Relaxed point defects in SnV4O12 (C2)

Each is one defect in a periodic cell, named by the atoms that it adds and removes. Nearby atoms may have rearranged, and its site needn't be the most stable one. Unless it was free, the lattice is the bulk crystal's, which may come from another functional.

O in place of one V atom (O49Sn4V15, charge +1, atomic moments summing to 1.6 μB), loosely relaxed in r2SCAN:
68
Lattice="-10.2138 0 -0.0907 -2.0544 8.9013 5.4949 2.0544 8.9013 -5.4949" pbc="T T T"
O -1.794 8.27 -4.376
O -5.125 8.099 -3.954
O -7.835 8.621 -3.763
O -2.226 10.544 -2.912
V -7.062 13.255 -2.863
V -7.104 4.797 -2.755
V -6.391 8.693 -2.82
V -1.178 4.623 -2.719
V -1.811 9.01 -2.724
O -6.155 10.282 -2.685
O -7.252 6.553 -2.641
O -0.843 6.175 -2.462
O -5.558 4.427 -2.094
O -5.583 13.074 -1.983
O -8.314 12.726 -1.938
O -0.353 9.009 -1.789
O -8.288 3.839 -1.746
O -3.052 8.255 -1.655
O -1.158 3.772 -1.128
O -6.156 8.178 -1.056
O -1.169 12.777 -1.091
O -8.748 1.3 -0.506
O -3.729 14.831 -0.501
O -8.782 16.256 -0.548
O -3.695 2.883 -0.377
O -3.722 5.794 -0.408
V -8.21 2.898 -0.282
O -8.802 7.504 -0.293
O -3.647 11.879 -0.269
V -3.138 7.357 -0.157
O -8.121 10.302 -0.197
V -3.083 16.38 -0.227
Sn -5.15 4.313 -0.107
Sn -5.057 13.363 -0.078
V -7.189 16.194 -0.012
V -2.07 2.898 0.075
V -7.155 7.339 0.084
O -7.622 11.432 0.068
O -1.437 16.243 0.063
O -6.582 2.866 0.162
O -6.689 5.712 0.2
Sn -0.14 8.765 0.184
O -6.332 11.423 0.18
V -2.009 11.926 0.152
O -6.659 14.587 0.168
O -1.462 1.321 0.253
O -1.533 7.343 0.42
O -1.376 10.361 0.429
O -9.163 3.67 0.956
O -4.119 8.22 0.981
O -9.243 13.27 1.18
O -2.054 3.765 1.588
O -2.017 12.879 1.62
O -7.017 8.107 1.655
O -4.718 4.404 1.865
O -9.603 9.056 1.91
O -4.707 13.446 1.89
O -4.402 10.624 2.348
O -9.51 6.021 2.595
V -4.076 9.071 2.587
V -3.236 4.541 2.71
O -2.885 6.105 2.784
V -8.11 8.98 2.783
O -7.577 10.477 2.945
O -2.555 8.974 3.361
O -5.247 8.447 3.811
O -8.196 8.176 4.402
Sn -2.065 8.814 5.315

O in place of one V atom (O49Sn4V15, charge -1), loosely relaxed in r2SCAN:
68
Lattice="-10.2138 0 -0.0907 -2.0544 8.9013 5.4949 2.0544 8.9013 -5.4949" pbc="T T T"
O -1.909 8.213 -4.465
O -5.062 8.015 -3.95
O -7.708 8.911 -3.746
O -7.266 6.211 -2.95
V -6.249 8.847 -2.85
O -2.339 10.435 -2.882
V -6.96 4.628 -2.772
V -1.175 4.599 -2.777
V -1.913 8.893 -2.775
O -0.761 6.15 -2.674
O -5.703 10.34 -2.743
V -1.027 13.434 -2.643
O -5.526 13.163 -2.261
O -0.441 8.846 -1.916
O -8.231 3.91 -1.771
O -5.517 4.507 -1.843
O -3.107 8.081 -1.69
O -8.469 12.696 -1.597
O -1.284 3.902 -1.139
O -6.271 8.263 -1.125
O -1.055 12.648 -1
O -8.614 1.196 -0.648
O -3.667 14.718 -0.467
O -8.804 16.237 -0.524
O -3.663 11.866 -0.43
V -8.25 2.873 -0.3
O -8.812 10.265 -0.29
O -3.703 2.912 -0.177
O -3.618 5.745 -0.185
O -8.771 7.368 -0.22
V -8.189 11.882 -0.21
V -3.068 16.303 -0.213
V -3.062 7.331 -0.108
Sn -5.097 13.278 -0.111
Sn -10.211 8.84 -0.025
O -6.471 11.835 0.032
O -6.599 14.639 0.004
V -7.191 16.231 -0.043
V -2.044 2.964 0.131
Sn -5.172 4.361 0.133
V -2.061 11.803 0.12
O -1.456 1.375 0.192
V -7.127 7.488 0.162
O -1.428 16.322 0.16
O -1.437 7.376 0.348
O -1.543 10.203 0.337
O -6.688 3.101 0.436
O -6.474 5.964 0.469
O -9.435 3.415 0.644
O -4.062 8.235 1.005
O -8.966 12.781 1.102
O -7.088 8.47 1.629
O -2.05 12.664 1.635
O -1.966 3.777 1.672
O -4.705 13.43 1.856
O -9.807 8.836 1.969
O -4.608 4.43 2.089
O -4.43 10.604 2.419
V -4.076 9.05 2.616
O -8.748 4.722 2.722
O -8.897 5.97 2.737
V -8.324 9.112 2.774
O -2.733 6.094 2.99
O -8.078 10.686 2.973
O -2.572 8.946 3.401
O -5.234 8.319 3.798
O -8.246 8.266 4.371
Sn -2.011 8.879 5.355

O in place of one V atom (O49Sn4V15, charge -5), loosely relaxed in r2SCAN:
68
Lattice="-10.2138 0 -0.0907 -2.0544 8.9013 5.4949 2.0544 8.9013 -5.4949" pbc="T T T"
Sn -8.192 8.803 -5.472
O -2.002 8.359 -4.543
O -5.262 8.164 -3.774
O -7.806 8.974 -3.515
O -7.561 6.032 -3.129
O -2.321 10.653 -2.985
V -1.916 9.095 -2.861
V -7.109 4.492 -2.797
V -1.259 4.562 -2.831
O -5.657 10.539 -2.716
O -1.083 6.157 -2.6
V -6.425 9.15 -2.477
O -8.966 13.404 -2.29
O -0.382 9.026 -2.214
O -5.548 4.463 -1.922
O -6.044 13.467 -1.87
O -3.077 8.314 -1.709
O -8.271 3.76 -1.5
O -1.051 3.634 -1.32
O -1.191 12.926 -1.169
O -5.908 7.934 -1.122
O -7.444 9.846 -0.952
O -7.485 11.258 -0.724
O -3.686 2.899 -0.465
O -3.818 11.989 -0.491
O -3.514 5.84 -0.392
O -8.53 7.301 -0.45
O -8.764 1.323 -0.261
O -8.928 16.218 -0.319
V -2.94 7.431 -0.202
O -3.913 14.716 -0.2
V -2.045 2.858 -0.095
Sn -9.938 9.089 -0.091
V -3.175 16.239 -0.128
V -8.16 2.917 -0.026
Sn -5.039 4.401 -0.02
V -2.178 12.025 -0.043
Sn -5.438 13.175 -0.007
V -6.978 7.359 0.138
O -1.332 7.479 0.221
O -1.668 10.465 0.155
O -1.548 1.262 0.293
V -7.324 16.166 0.285
O -1.541 16.227 0.322
O -6.52 2.986 0.416
O -6.561 11.514 0.364
O -6.421 5.787 0.55
O -6.813 14.566 0.589
O -3.885 8.274 1.039
O -9.187 3.76 1.103
O -1.888 3.853 1.241
O -9.25 12.477 1.35
O -2.106 12.884 1.509
O -7.012 8.288 1.649
O -4.254 4.42 1.859
O -4.821 13.167 1.939
O -9.38 6.367 2.106
O -9.667 9.15 2.206
V -9.46 4.813 2.569
O -4.437 10.425 2.626
V -2.755 4.697 2.731
V -3.975 8.887 2.717
O -2.738 6.31 2.776
V -8.189 8.863 2.938
O -7.626 10.285 3.432
O -2.52 8.884 3.608
O -5.189 8.043 3.761
O -8.347 7.901 4.523

O in place of one Sn atom (O49Sn3V16, charge -2), loosely relaxed in r2SCAN:
68
Lattice="-10.2138 0 -0.0907 -2.0544 8.9013 5.4949 2.0544 8.9013 -5.4949" pbc="T T T"
O -1.749 8.13 -4.437
O -5.397 8.405 -4.046
O -8.345 8.729 -3.892
O -7.331 6.522 -2.959
O -2.291 10.493 -3.037
V -6.74 8.538 -2.931
V -7.072 4.887 -2.81
V -1.856 8.958 -2.83
V -1.123 4.383 -2.671
V -1.104 13.349 -2.712
O -0.728 5.933 -2.478
O -6.854 10.084 -2.506
O -5.608 4.709 -1.996
O -5.558 13.259 -1.976
O -0.401 8.934 -1.934
O -8.258 4.169 -1.744
O -3.058 8.191 -1.746
O -8.285 12.922 -1.658
O -6.124 7.999 -1.2
O -1.061 3.65 -1.054
O -1.118 12.563 -1.058
O -8.416 15.998 -0.807
O -8.704 1.588 -0.647
O -3.811 2.986 -0.407
O -8.696 7.554 -0.396
V -8.227 3.07 -0.281
O -3.641 5.809 -0.311
O -8.958 10.517 -0.293
O -3.743 11.824 -0.337
O -3.498 14.655 -0.329
V -3.03 7.384 -0.173
V -8.276 12.058 -0.144
V -7.061 16.414 -0.085
Sn -5.151 4.43 0.012
Sn -10.228 8.877 -0.037
Sn -5.099 13.331 -0.001
V -2.779 16.152 -0.042
V -2.172 2.822 0.075
V -7.079 7.443 0.11
V -2.115 11.764 0.116
O -1.839 1.258 0.231
O -6.574 2.997 0.162
O -1.389 7.36 0.268
O -1.608 10.156 0.288
O -6.646 11.981 0.277
O -6.235 14.955 0.317
O -6.619 5.831 0.431
O -0.251 16.797 0.559
O -1.239 15.713 0.762
O -3.946 8.244 0.993
O -9.156 3.684 1.108
O -9.117 13.036 1.054
O -6.969 8.459 1.541
O -1.983 12.616 1.622
O -2.052 3.646 1.66
O -9.68 8.947 1.884
O -4.676 4.476 1.985
O -4.665 13.277 1.967
O -9.235 6.138 2.332
V -9.072 4.57 2.639
O -4.116 10.585 2.609
V -3.68 9.009 2.69
V -8.186 9.199 2.675
O -7.918 10.784 2.739
O -2.683 5.97 2.976
O -2.114 8.947 3.022
O -4.683 8.058 3.967
O -8.123 8.512 4.317

O in place of one Sn atom (O49Sn3V16, charge -4), loosely relaxed in r2SCAN:
68
Lattice="-10.2138 0 -0.0907 -2.0544 8.9013 5.4949 2.0544 8.9013 -5.4949" pbc="T T T"
O -1.745 8.107 -4.445
O -5.387 8.303 -3.957
O -8.044 8.983 -3.084
O -2.281 10.499 -3.092
O -7.476 6.091 -2.925
V -1.854 8.96 -2.886
V -7.04 4.55 -2.835
V -1.071 4.417 -2.71
V -6.481 9.104 -2.735
O -6.133 10.707 -2.582
O -0.608 5.912 -2.351
O -5.581 13.384 -2.063
O -5.538 4.506 -2.014
O -0.426 8.917 -1.952
O -8.197 3.715 -1.782
O -3.081 8.21 -1.784
O -8.259 12.651 -1.695
O -1.062 3.598 -1.12
O -6.217 8.264 -1.062
O -1.088 12.682 -1.132
O -3.661 14.813 -0.621
O -8.706 15.95 -0.616
O -8.528 1.272 -0.446
O -8.784 7.399 -0.354
O -3.667 11.92 -0.386
O -3.712 2.979 -0.301
O -3.679 5.846 -0.326
O -8.699 10.263 -0.273
V -8.132 2.813 -0.231
V -3.078 7.432 -0.207
V -8.104 11.858 -0.16
V -2.772 16.287 -0.205
Sn -10.204 8.847 -0.082
Sn -5.055 13.466 -0.098
Sn -5.128 4.386 -0.03
V -7.288 16.316 0.023
V -7.148 7.407 0.09
V -2.045 11.859 0.061
V -2.071 2.995 0.203
O -1.479 10.264 0.227
O -1.081 16.697 0.216
O -6.49 2.92 0.262
O -6.593 5.808 0.269
O -1.447 7.412 0.257
O -6.474 11.946 0.254
O -6.479 14.812 0.335
O -1.427 15.304 0.53
O -1.64 1.505 0.603
O -3.984 8.335 0.927
O -9.178 3.596 0.969
O -9.062 12.756 0.978
O -2.015 4.08 1.646
O -7.098 8.235 1.635
O -1.911 12.696 1.575
O -9.781 8.865 1.881
O -4.571 13.486 1.882
O -4.716 4.514 1.958
O -9.56 5.891 2.291
O -4.153 10.774 2.399
V -9.114 4.375 2.578
V -3.802 9.18 2.607
V -8.303 9.036 2.73
V -3.228 4.683 2.783
O -7.95 10.612 2.818
O -2.982 6.253 3.028
O -2.265 9.094 3.071
O -4.923 8.412 3.847
O -8.318 8.323 4.333

O in place of one Sn atom (O49Sn3V16, charge -3, atomic moments summing to 0.9 μB), loosely relaxed in r2SCAN:
68
Lattice="-10.2138 0 -0.0907 -2.0544 8.9013 5.4949 2.0544 8.9013 -5.4949" pbc="T T T"
O -1.717 8.119 -4.45
O -5.336 8.295 -3.942
O -8.016 8.955 -3.14
O -2.295 10.518 -3.064
O -7.508 6.075 -2.951
V -7.055 4.539 -2.838
V -1.885 8.981 -2.848
V -1.053 4.46 -2.728
V -6.464 9.084 -2.737
O -6.127 10.685 -2.566
O -0.586 5.974 -2.452
O -5.561 13.385 -2.064
O -5.553 4.52 -2.013
O -0.449 8.939 -1.947
O -8.208 3.71 -1.783
O -3.106 8.232 -1.779
O -8.247 12.666 -1.694
O -1.078 3.675 -1.133
O -6.226 8.237 -1.062
O -1.088 12.683 -1.126
O -3.65 14.825 -0.597
O -8.68 15.96 -0.586
O -8.528 1.27 -0.431
O -8.798 7.396 -0.355
O -3.662 11.929 -0.391
O -3.715 2.993 -0.302
O -3.69 5.848 -0.33
O -8.726 10.258 -0.299
V -8.138 2.813 -0.226
V -3.096 7.427 -0.202
V -8.127 11.848 -0.171
V -2.859 16.284 -0.206
Sn -10.208 8.838 -0.064
Sn -5.096 13.399 -0.101
Sn -5.151 4.387 -0.031
V -7.252 16.315 0.034
V -7.162 7.402 0.097
V -2.04 11.848 0.059
V -2.073 3.008 0.18
O -1.463 7.406 0.243
O -1.498 10.248 0.231
O -0.98 16.673 0.226
O -6.498 2.916 0.27
O -6.608 5.805 0.288
O -6.496 11.907 0.262
O -6.442 14.807 0.33
O -1.647 1.499 0.517
O -1.32 15.409 0.528
O -3.997 8.314 0.949
O -9.185 3.597 0.978
O -9.078 12.741 0.973
O -7.102 8.244 1.637
O -1.908 12.702 1.563
O -2.011 4.058 1.651
O -9.793 8.867 1.895
O -4.548 13.476 1.852
O -4.706 4.519 1.958
O -9.544 5.906 2.295
O -4.164 10.745 2.413
V -9.105 4.389 2.576
V -3.802 9.162 2.612
V -8.306 9.04 2.734
V -3.22 4.672 2.78
O -7.949 10.613 2.822
O -2.978 6.243 3.062
O -2.274 9.094 3.09
O -4.938 8.37 3.886
O -8.286 8.326 4.343

V in place of one O atom (O47Sn4V17, charge +1, atomic moments summing to 1.9 μB), loosely relaxed in r2SCAN:
68
Lattice="-10.2138 0 -0.0907 -2.0544 8.9013 5.4949 2.0544 8.9013 -5.4949" pbc="T T T"
O -2.061 8.252 -4.594
O -5.019 8.627 -3.956
O -7.763 9.048 -3.584
V -8.529 10.841 -3.195
O -7.404 5.943 -3.038
O -2.656 10.447 -2.996
V -2.11 8.944 -2.921
V -1.087 4.547 -2.664
V -6.173 9.3 -2.734
O -0.705 6.104 -2.593
V -7.083 13.072 -2.575
O -6.638 10.969 -2.365
O -0.524 9.005 -2.24
O -5.563 4.366 -1.97
O -5.576 13.569 -1.863
O -8.243 3.749 -1.674
O -3.133 8.051 -1.74
O -6.086 8.368 -1.204
O -8.889 10.484 -1.128
O -1.133 3.861 -0.962
O -1.154 12.93 -0.996
O -8.658 7.558 -0.532
O -8.631 1.263 -0.429
V -8.013 11.876 -0.37
O -3.493 5.682 -0.256
Sn 0.055 8.954 -0.283
O -3.664 11.862 -0.29
V -8.26 2.896 -0.156
O -3.633 2.878 -0.173
V -2.962 7.306 -0.168
O -3.521 14.652 -0.226
O -8.738 16.194 -0.185
V -3.045 16.261 -0.155
Sn -10.133 17.646 -0.136
Sn -5.113 4.391 -0.007
V -7.043 7.51 -0.018
O -1.312 7.45 0.147
O -1.422 10.332 0.117
V -2.041 11.905 0.128
Sn -5.1 13.338 0.058
V -7.083 16.422 0.134
V -2.008 2.971 0.223
O -6.459 5.934 0.223
O -6.463 11.817 0.304
O -6.671 3.063 0.396
O -1.434 16.355 0.352
O -6.393 14.934 0.508
O -1.211 1.428 0.573
O -8.98 12.698 0.847
O -3.904 8.22 0.979
O -9.438 3.372 1.13
O -7.035 8.397 1.5
O -9.663 9.082 1.59
O -1.977 12.613 1.731
O -1.874 3.519 1.941
O -4.596 4.375 1.957
O -4.634 13.32 2.028
O -4.454 10.449 2.532
V -3.98 8.924 2.649
V -8.288 9.09 2.607
V -9.064 13.303 2.594
V -3.142 4.603 2.814
O -2.788 6.167 2.753
O -7.941 10.629 2.896
O -10.218 5.355 3.069
O -2.505 8.94 3.538
O -5.136 8.095 3.758
O -8.418 8.203 4.192

V in place of one O atom (O47Sn4V17, charge +3, atomic moments summing to 3.7 μB), loosely relaxed in r2SCAN:
68
Lattice="-10.2138 0 -0.0907 -2.0544 8.9013 5.4949 2.0544 8.9013 -5.4949" pbc="T T T"
O -1.779 8.258 -4.453
O -5.184 8.297 -3.951
O -7.876 8.869 -3.694
O -7.332 6.196 -2.961
O -2.19 10.525 -2.95
V -7.018 4.632 -2.77
V -1.162 4.611 -2.774
V -6.413 9.015 -2.807
V -1.786 8.986 -2.793
V -7.575 13.274 -2.829
O -6.065 10.573 -2.695
V -0.607 13.249 -2.731
O -0.806 6.158 -2.526
O -6.146 13.637 -1.976
O -5.585 4.509 -1.869
O -0.325 8.912 -1.893
O -8.251 3.912 -1.62
O -3 8.252 -1.645
O -8.39 12.167 -1.644
O -1.261 3.792 -1.153
O -6.381 8.331 -1.132
O -0.973 12.681 -1.076
O -8.722 16.406 -0.79
O -3.644 11.987 -0.48
O -3.783 14.825 -0.542
O -8.813 1.424 -0.411
O -3.594 5.869 -0.428
O -3.8 2.918 -0.312
V -3.064 16.329 -0.27
O -1.626 1.129 -0.233
V -3.065 7.418 -0.15
V -2.14 2.76 -0.069
V -8.239 3.025 -0.137
O -8.818 7.312 -0.123
Sn -5.16 13.347 -0.145
Sn -10.231 8.849 -0.017
V -8.14 11.707 0.006
O -1.398 16.171 0
Sn -5.087 4.445 0.095
V -2.041 11.889 0.075
V -7.154 16.346 0.06
V -7.154 7.467 0.157
O -8.663 10.082 0.155
O -6.478 11.85 0.261
O -6.639 3.121 0.43
O -6.433 5.964 0.439
O -1.479 10.283 0.355
O -6.632 14.798 0.356
O -1.497 7.478 0.697
O -9.311 3.849 0.997
O -4.17 8.186 0.973
O -9.011 12.756 1.084
O -1.884 3.222 1.582
O -2.005 12.789 1.555
O -7.058 8.395 1.677
O -4.652 13.455 1.812
O -4.092 4.733 1.914
O -9.858 8.504 2.12
O -4.171 10.568 2.401
V -4.048 8.988 2.567
V -1.039 7.361 2.746
O -1.059 5.465 2.765
V -8.243 8.999 2.832
O -8.16 10.581 2.994
O -2.423 8.52 3.279
O -5.232 8.358 3.705
O -8.101 8.204 4.429
Sn -2.073 8.843 5.417

V in place of one O atom (O47Sn4V17, charge +5, atomic moments summing to 1.9 μB), loosely relaxed in r2SCAN:
68
Lattice="-10.2138 0 -0.0907 -2.0544 8.9013 5.4949 2.0544 8.9013 -5.4949" pbc="T T T"
O -1.76 8.247 -4.424
O -5.231 8.127 -3.974
O -7.877 8.836 -3.721
O -7.241 6.321 -3.102
O -2.292 10.566 -3.053
V -7.046 4.731 -2.85
V -6.44 8.748 -2.871
V -1.84 9.054 -2.804
V -0.893 13.267 -2.773
O -6.036 10.453 -2.66
V -6.629 12.12 -2.687
V -1.048 4.744 -2.642
O -0.726 6.275 -2.306
O -5.61 4.548 -1.988
O -5.466 13.075 -1.976
O -0.398 9.098 -1.866
O -8.268 4.047 -1.66
O -3.065 8.297 -1.673
O -8.055 12.278 -1.704
O -6.399 8.173 -1.222
O -1.011 12.667 -1.121
O -1.108 3.82 -1.049
O -8.759 16.423 -0.905
O -8.836 1.442 -0.494
O -3.711 14.801 -0.456
O -3.73 3.015 -0.406
V -8.205 3.018 -0.269
O -3.699 5.936 -0.327
O -8.882 7.324 -0.212
V -3.158 7.509 -0.158
O -3.553 11.889 -0.19
V -3.045 16.337 -0.245
O -1.626 1.218 -0.064
V -7.21 16.223 -0.056
V -2.102 2.853 -0.03
Sn -5.124 4.443 -0.008
Sn -10.227 8.911 -0.02
O -8.599 10.142 0.034
V -8.068 11.756 0.034
O -6.66 14.65 0.047
O -1.369 16.225 0.006
V -7.238 7.373 0.132
Sn -5.014 13.308 0.064
O -6.593 2.977 0.208
V -1.924 11.972 0.233
O -6.612 5.825 0.355
O -6.439 11.843 0.432
O -1.305 10.425 0.574
O -1.579 7.622 0.652
O -4.244 8.363 0.915
O -9.042 12.774 1.029
O -9.05 3.704 1.173
O -7.112 8.296 1.627
O -1.901 13.003 1.642
O -1.977 3.378 1.666
O -4.429 4.572 1.95
O -4.587 13.613 1.994
O -9.876 8.473 2.077
O -4.37 10.664 2.516
V -4.158 9.088 2.554
V -1.225 7.456 2.676
O -2.083 5.859 2.787
V -8.276 8.934 2.81
O -8.176 10.518 2.919
O -2.478 8.729 3.241
O -5.247 8.359 3.725
O -8.147 8.191 4.446
Sn -2.104 8.883 5.331

V in place of one O atom (O47Sn4V17, charge +2, atomic moments summing to 4.6 μB), loosely relaxed in r2SCAN:
68
Lattice="-10.2138 0 -0.0907 -2.0544 8.9013 5.4949 2.0544 8.9013 -5.4949" pbc="T T T"
O -1.843 8.265 -4.401
O -5.184 8.31 -3.96
O -7.867 8.908 -3.712
O -7.35 6.181 -2.993
O -2.167 10.585 -2.951
V -7.03 4.617 -2.792
V -1.175 4.614 -2.781
V -6.402 9.041 -2.824
V -1.808 9.033 -2.765
V -7.597 13.255 -2.835
O -6.044 10.598 -2.698
V -0.622 13.231 -2.733
O -0.821 6.164 -2.547
O -6.181 13.633 -1.964
O -5.589 4.499 -1.909
O -0.323 8.931 -1.891
O -8.407 12.126 -1.656
O -8.243 3.894 -1.63
O -3.016 8.352 -1.613
O -6.364 8.334 -1.16
O -1.239 3.834 -1.143
O -0.983 12.692 -1.065
O -8.721 16.373 -0.77
O -3.607 5.852 -0.473
O -3.653 11.983 -0.482
O -3.814 14.811 -0.506
O -8.788 1.414 -0.405
O -1.601 1.159 -0.295
O -3.782 2.923 -0.341
O -8.8 7.307 -0.152
V -3.105 16.331 -0.217
V -2.121 2.778 -0.084
V -8.214 3.013 -0.138
V -3.092 7.421 -0.147
Sn -5.172 13.34 -0.138
V -8.151 11.681 -0.009
Sn -5.057 4.461 0.057
V -7.139 7.464 0.131
Sn -0.032 8.818 0.075
V -2.049 11.891 0.081
O -1.433 16.197 0.074
V -7.161 16.326 0.064
O -8.669 10.059 0.167
O -6.49 11.835 0.25
O -6.604 3.124 0.409
O -6.433 5.953 0.403
O -1.452 10.303 0.356
O -6.647 14.777 0.385
O -1.473 7.464 0.69
O -9.284 3.84 0.988
O -4.051 8.142 1.085
O -9.025 12.732 1.067
O -1.863 3.215 1.568
O -7.028 8.377 1.649
O -2.007 12.805 1.553
O -4.676 13.446 1.826
O -4.096 4.713 1.905
O -9.83 8.49 2.116
O -4.101 10.642 2.343
V -1.048 7.365 2.727
V -4.091 9.068 2.658
O -1.065 5.447 2.762
V -8.216 8.977 2.82
O -8.145 10.56 3.004
O -2.412 8.489 3.321
O -5.313 8.358 3.811
O -8.124 8.165 4.412
Sn -2.081 8.821 5.394

V in place of one O atom (O47Sn4V17, charge +4, atomic moments summing to 0.9 μB), loosely relaxed in r2SCAN:
68
Lattice="-10.2138 0 -0.0907 -2.0544 8.9013 5.4949 2.0544 8.9013 -5.4949" pbc="T T T"
O -1.799 8.241 -4.458
O -5.175 8.303 -3.958
O -7.863 8.894 -3.677
O -7.372 6.188 -3.002
O -2.209 10.522 -2.96
V -7.046 4.631 -2.802
V -1.151 4.579 -2.758
V -6.389 9.029 -2.8
V -1.807 8.981 -2.806
V -7.562 13.302 -2.827
O -6.035 10.583 -2.679
V -0.524 13.198 -2.74
O -0.776 6.114 -2.499
O -6.14 13.651 -1.989
O -5.597 4.524 -1.913
O -0.342 8.899 -1.913
O -3.007 8.223 -1.655
O -8.382 12.183 -1.663
O -8.267 3.92 -1.622
O -1.268 3.757 -1.105
O -6.356 8.318 -1.13
O -0.954 12.673 -1.143
O -8.73 16.413 -0.771
O -3.642 11.983 -0.471
O -3.78 14.806 -0.545
O -8.843 1.446 -0.409
O -3.589 5.842 -0.397
O -3.81 2.917 -0.26
V -3.076 16.318 -0.273
O -1.657 1.122 -0.171
V -3.074 7.411 -0.153
V -2.152 2.739 -0.053
V -8.249 3.038 -0.139
O -8.788 7.307 -0.128
Sn -5.173 13.357 -0.13
Sn -5.108 4.461 0.04
Sn -10.208 8.833 -0.044
V -8.14 11.709 -0.01
O -1.41 16.176 0.009
O -8.657 10.083 0.125
V -2.042 11.883 0.065
V -7.15 16.35 0.057
V -7.128 7.47 0.164
O -1.472 10.292 0.314
O -6.48 11.86 0.262
O -6.64 3.135 0.415
O -6.637 14.796 0.355
O -6.405 5.966 0.474
O -1.497 7.492 0.665
O -9.325 3.865 1.006
O -4.173 8.196 0.958
O -9.042 12.743 1.053
O -2.001 12.766 1.547
O -1.884 3.135 1.681
O -7.047 8.417 1.675
O -4.635 13.451 1.829
O -3.963 4.774 1.97
O -9.863 8.526 2.093
O -4.193 10.578 2.427
V -4.064 8.994 2.559
V -1.054 7.418 2.746
O -1.147 5.487 2.773
V -8.242 9.009 2.821
O -8.147 10.589 2.996
O -2.439 8.554 3.3
O -5.228 8.359 3.705
O -8.107 8.197 4.412
Sn -2.074 8.833 5.441

V in place of one O atom (O47Sn4V17, charge +6, atomic moments summing to 0.9 μB), loosely relaxed in r2SCAN:
68
Lattice="-10.2138 0 -0.0907 -2.0544 8.9013 5.4949 2.0544 8.9013 -5.4949" pbc="T T T"
O -1.759 8.25 -4.423
O -5.258 8.108 -4.011
O -7.883 8.846 -3.699
O -7.306 6.287 -3.115
O -2.273 10.57 -3.042
V -7.07 4.71 -2.859
V -6.432 8.768 -2.871
V -1.844 9.051 -2.802
V -0.88 13.261 -2.779
O -6.017 10.454 -2.654
V -6.629 12.128 -2.678
V -1.05 4.747 -2.64
O -0.736 6.278 -2.302
O -5.62 4.568 -2.002
O -5.477 13.099 -1.969
O -0.395 9.073 -1.871
O -8.279 4.015 -1.658
O -3.066 8.301 -1.653
O -8.064 12.259 -1.703
O -6.41 8.155 -1.238
O -0.999 12.697 -1.152
O -1.12 3.824 -1.044
O -8.822 1.412 -0.467
O -3.738 3.016 -0.398
O -3.703 14.797 -0.442
V -8.2 3.001 -0.262
O -3.682 5.937 -0.3
O -8.887 7.307 -0.19
O -3.541 11.89 -0.196
V -3.041 16.334 -0.234
O -1.638 1.212 -0.082
V -3.169 7.518 -0.141
V -7.212 16.23 -0.089
V -2.111 2.848 -0.043
Sn -5.134 4.452 -0.039
Sn -10.215 8.908 -0.029
O -8.585 10.117 0.05
V -8.067 11.741 0.039
O -1.36 16.221 0.006
V -7.239 7.375 0.131
Sn -5.017 13.309 0.064
O -6.667 14.669 0.054
O -6.586 2.985 0.214
V -1.92 11.981 0.233
O -6.596 5.839 0.375
O -6.438 11.85 0.432
O -1.287 10.439 0.551
O -1.587 7.656 0.714
O -4.261 8.362 0.921
O -9.056 12.757 1.012
O -9.048 3.693 1.179
O -7.109 8.319 1.627
O -1.898 13 1.637
O -1.982 3.375 1.676
O -4.394 4.585 1.95
O -4.584 13.609 1.995
O -9.893 8.458 2.093
O -4.374 10.665 2.529
V -4.168 9.089 2.56
O -1.991 5.919 2.747
V -1.233 7.46 2.688
V -8.275 8.946 2.793
O -8.172 10.528 2.905
O -2.468 8.715 3.233
O -5.244 8.351 3.728
O -8.143 8.183 4.426
O -10.831 7.517 4.536
Sn -2.109 8.885 5.356

Sn in place of one O atom (O47Sn5V16, charge +2), loosely relaxed in r2SCAN:
68
Lattice="-10.2138 0 -0.0907 -2.0544 8.9013 5.4949 2.0544 8.9013 -5.4949" pbc="T T T"
O -1.911 8.112 -4.487
O -4.942 8.269 -3.947
O -7.757 8.779 -3.585
O -2.447 10.407 -3.16
O -7.5 5.956 -3.129
V -1.967 8.912 -2.878
Sn -9.022 10.394 -2.911
V -6.146 8.828 -2.78
V -1.239 4.577 -2.725
V -1.103 13.43 -2.691
O -0.97 6.148 -2.517
O -5.979 10.393 -2.471
O -0.356 9.098 -2.145
O -5.615 4.513 -1.955
O -5.594 13.34 -2.014
O -3.099 8.198 -1.691
O -8.268 3.777 -1.619
O -8.33 13.092 -1.619
O -6.091 8.011 -1.211
O -1.166 3.736 -1.087
O -1.099 12.587 -1.094
O -8.69 7.554 -0.392
O -3.602 14.589 -0.358
O -8.697 16.244 -0.42
O -8.712 1.302 -0.263
O -3.718 2.927 -0.299
O -3.75 11.77 -0.32
V -8.336 11.88 -0.336
O -3.51 5.776 -0.245
V -3.03 16.176 -0.201
Sn -10.151 17.626 -0.193
V -8.191 2.917 -0.092
V -2.924 7.388 -0.138
Sn -5.154 13.216 -0.057
Sn -5.123 4.462 0.003
Sn -10.084 9.108 0.028
V -7.069 16.238 0.044
V -2.098 2.898 0.08
V -7.096 7.414 0.107
O -6.734 11.759 0.075
O -1.287 7.562 0.241
V -2.126 11.87 0.152
O -1.39 16.224 0.229
O -6.571 2.995 0.338
O -6.582 14.641 0.297
O -6.622 5.807 0.403
O -1.576 10.309 0.417
O -1.384 1.312 0.548
O -3.909 8.247 1.007
O -9.172 12.448 1.042
O -9.201 3.671 1.146
O -6.954 8.444 1.514
O -2.073 12.806 1.637
O -1.985 3.62 1.682
O -4.763 13.295 1.925
O -4.63 4.439 1.969
O -9.623 9.087 2.023
O -9.246 6.261 2.322
O -4.496 10.516 2.535
V -9.112 4.697 2.651
V -4.022 8.989 2.651
V -9.146 13.343 2.678
V -8.105 9.044 2.796
O -2.721 6.066 2.927
O -7.718 10.562 3.123
O -2.53 9.009 3.503
O -5.155 8.15 3.783
O -8.129 8.101 4.368
